Relaxed structures: Fm-3m ThN(100) on Fm-3m BaS(100)

8 cells of ThN(100) on 5 of BaS(100), with [010] along [01-3]; the film is strained by −2.1% and −2.1% in the plane and +1.8% along its normal. The learned potential PET-MAD placed the film on the substrate, for up to three pairs of terminations. DFT then relaxed up to 6 Å on each side of the interface, with the rest of the substrate held and the rest of the film rigid, and the same atoms of each slab alone.

The interface (30 Ba, 40 N, 30 S and 40 Th atoms), relaxed in r2SCAN+rVV10:
140
Lattice="4.517 9.034 0 -9.034 4.517 0 0 0 43.2" pbc="T T F"
Ba -2.255 2.259 6.932
S -9.032 4.519 6.938
S -4.515 4.519 6.938
S 0.002 4.519 6.938
Ba -6.772 6.776 6.932
Ba -2.255 6.776 6.932
Ba 2.262 6.776 6.932
S -4.515 9.036 6.938
S 0.002 9.036 6.938
Ba -2.255 11.293 6.932
S -2.257 2.264 10.064
Ba -9.03 4.521 10.072
Ba -4.513 4.521 10.072
Ba 0.004 4.521 10.072
S -6.774 6.781 10.064
S -2.257 6.781 10.064
S 2.26 6.781 10.064
Ba -4.513 9.038 10.072
Ba 0.004 9.038 10.072
S -2.257 11.298 10.064
S 0 0 13.28
Ba -2.259 2.259 13.28
S -4.517 4.517 13.28
S 0 4.517 13.28
Ba -6.775 6.776 13.28
Ba -2.259 6.776 13.28
Ba 2.259 6.776 13.28
S -4.517 9.034 13.28
S 0 9.034 13.28
Ba -2.258 11.293 13.28
Ba 0 0 16.474
S -2.259 2.259 16.474
Ba -4.517 4.517 16.474
Ba 0 4.517 16.474
S -6.775 6.776 16.474
S -2.259 6.776 16.474
S 2.259 6.776 16.474
Ba -4.517 9.034 16.474
Ba 0 9.034 16.474
S -2.258 11.293 16.474
Ba -2.26 11.292 19.621
Ba -2.276 2.26 19.669
S -4.516 4.529 19.679
S -0.001 4.517 19.674
Ba -6.778 6.759 19.669
Ba -2.258 6.792 19.669
Ba 2.274 6.774 19.669
S -4.52 9.022 19.679
S 0.011 9.032 19.679
S 4.504 9.036 19.679
Ba -0.001 4.517 22.676
Ba -4.639 4.558 22.799
Ba -4.397 8.992 22.8
Ba 0.039 9.155 22.8
S -2.26 11.293 22.795
Ba -4.561 13.43 22.799
S -2.344 2.341 22.968
S -6.86 6.692 22.969
S 2.34 6.692 22.968
S -2.177 6.858 22.967
Th -2.263 11.292 25.779
N -5.497 4.427 25.862
N -3.547 9.123 25.863
N -0.094 10.009 25.862
N -4.432 12.576 25.862
Th -3.293 3.26 25.964
Th -7.782 5.745 25.965
Th -4.522 6.775 26.047
Th -1.261 7.806 25.963
Th 2.254 9.033 26.047
Th -5.75 10.291 25.964
N -0.971 2.235 26.126
N -2.29 5.484 26.125
N 0.964 6.802 26.124
N -6.756 8.066 26.125
Th -0.005 4.518 26.155
N -3.4 3.392 28.504
Th -5.646 4.503 28.544
N -0.005 4.516 28.539
N -7.914 5.639 28.504
N -4.522 6.776 28.511
N -1.13 7.912 28.505
Th -3.398 9.047 28.544
N 2.254 9.034 28.511
N -5.644 10.159 28.505
Th -0.018 10.157 28.544
N -2.263 11.292 28.468
Th -4.508 12.426 28.544
Th -1.136 2.227 28.626
Th -2.294 5.648 28.625
Th 1.126 6.807 28.625
Th -6.749 7.903 28.625
N -1.133 2.259 31.159
Th -3.392 3.388 31.159
N -5.651 4.518 31.159
Th -0.004 4.518 31.159
Th -7.909 5.647 31.159
N -2.263 5.647 31.159
Th -4.521 6.776 31.159
N 1.125 6.776 31.159
N -6.78 7.905 31.159
Th -1.133 7.905 31.159
N -3.392 9.035 31.159
Th 2.254 9.035 31.159
Th -5.65 10.164 31.159
N -0.004 10.164 31.159
Th -2.263 11.293 31.159
N -4.521 12.422 31.159
Th -1.13 2.253 33.702
Th -5.647 4.512 33.702
Th -2.259 5.641 33.702
Th 1.128 6.77 33.702
Th -6.776 7.899 33.702
Th -3.389 9.029 33.702
Th -0.001 10.158 33.702
Th -4.518 12.416 33.702
N -3.387 3.388 33.843
N 0.001 4.517 33.843
N -7.904 5.646 33.843
N -4.516 6.776 33.843
N -1.129 7.905 33.843
N 2.259 9.034 33.843
N -5.646 10.163 33.843
N -2.258 11.293 33.843
N -1.126 2.26 36.179
N -5.643 4.519 36.179
N -2.256 5.648 36.179
N 1.132 6.777 36.179
N -6.773 7.907 36.179
N -3.385 9.036 36.179
N 0.003 10.165 36.179
N -4.514 12.424 36.179
Th -3.386 3.38 36.267
Th 0.002 4.51 36.267
Th -7.903 5.639 36.267
Th -4.515 6.768 36.267
Th -1.128 7.897 36.267
Th 2.26 9.027 36.267
Th -5.645 10.156 36.267
Th -2.257 11.285 36.267

The strained slab of Fm-3m ThN(100) alone (40 N and 40 Th atoms), relaxed in r2SCAN+rVV10:
80
Lattice="4.517 9.034 0 -9.034 4.517 0 0 0 24" pbc="T T F"
N -1.139 2.254 6.831
N -5.652 4.52 6.83
N -2.27 5.647 6.83
N 1.124 6.778 6.83
N -6.779 7.902 6.83
N -3.398 9.03 6.831
N -0.004 10.161 6.831
N -4.529 12.422 6.83
Th -3.396 3.387 6.861
Th -0.008 4.516 6.868
Th -7.913 5.645 6.862
Th -4.525 6.774 6.856
Th -1.137 7.903 6.862
Th 2.25 9.033 6.856
Th -5.655 10.162 6.861
Th -2.267 11.291 6.868
Th -1.137 2.258 9.425
N -3.396 3.387 9.359
Th -5.655 4.514 9.425
N -0.008 4.516 9.367
N -7.913 5.645 9.361
Th -2.266 5.644 9.425
N -4.525 6.774 9.354
Th 1.12 6.773 9.425
Th -6.785 7.904 9.425
N -1.138 7.904 9.361
Th -3.395 9.034 9.426
N 2.25 9.033 9.354
N -5.654 10.162 9.36
Th -0.01 10.162 9.425
N -2.267 11.291 9.366
Th -4.524 12.42 9.425
N -1.137 2.257 12
Th -3.395 3.386 12
N -5.654 4.516 12
Th -0.007 4.516 12
Th -7.912 5.645 12
N -2.266 5.645 12
Th -4.524 6.774 12
N 1.122 6.774 12
N -6.783 7.903 12
Th -1.137 7.903 12
N -3.395 9.033 12
Th 2.251 9.033 12
Th -5.654 10.162 12
N -0.007 10.162 12
Th -2.266 11.291 12
N -4.524 12.42 12
Th -1.133 2.251 14.542
Th -5.65 4.51 14.542
Th -2.263 5.639 14.542
Th 1.125 6.768 14.542
Th -6.78 7.897 14.542
Th -3.392 9.027 14.542
Th -0.004 10.156 14.542
Th -4.521 12.414 14.542
N -3.39 3.386 14.684
N -0.002 4.515 14.684
N -7.907 5.644 14.684
N -4.519 6.774 14.684
N -1.132 7.903 14.684
N 2.256 9.032 14.684
N -5.649 10.161 14.684
N -2.261 11.291 14.684
N -1.129 2.259 17.02
N -5.646 4.517 17.02
N -2.259 5.646 17.02
N 1.129 6.776 17.02
N -6.776 7.905 17.02
N -3.388 9.034 17.02
N 0 10.163 17.02
N -4.517 12.422 17.02
Th -3.389 3.378 17.108
Th -0.002 4.508 17.108
Th -7.906 5.637 17.108
Th -4.519 6.766 17.108
Th -1.131 7.895 17.108
Th 2.257 9.025 17.108
Th -5.648 10.154 17.108
Th -2.26 11.283 17.108
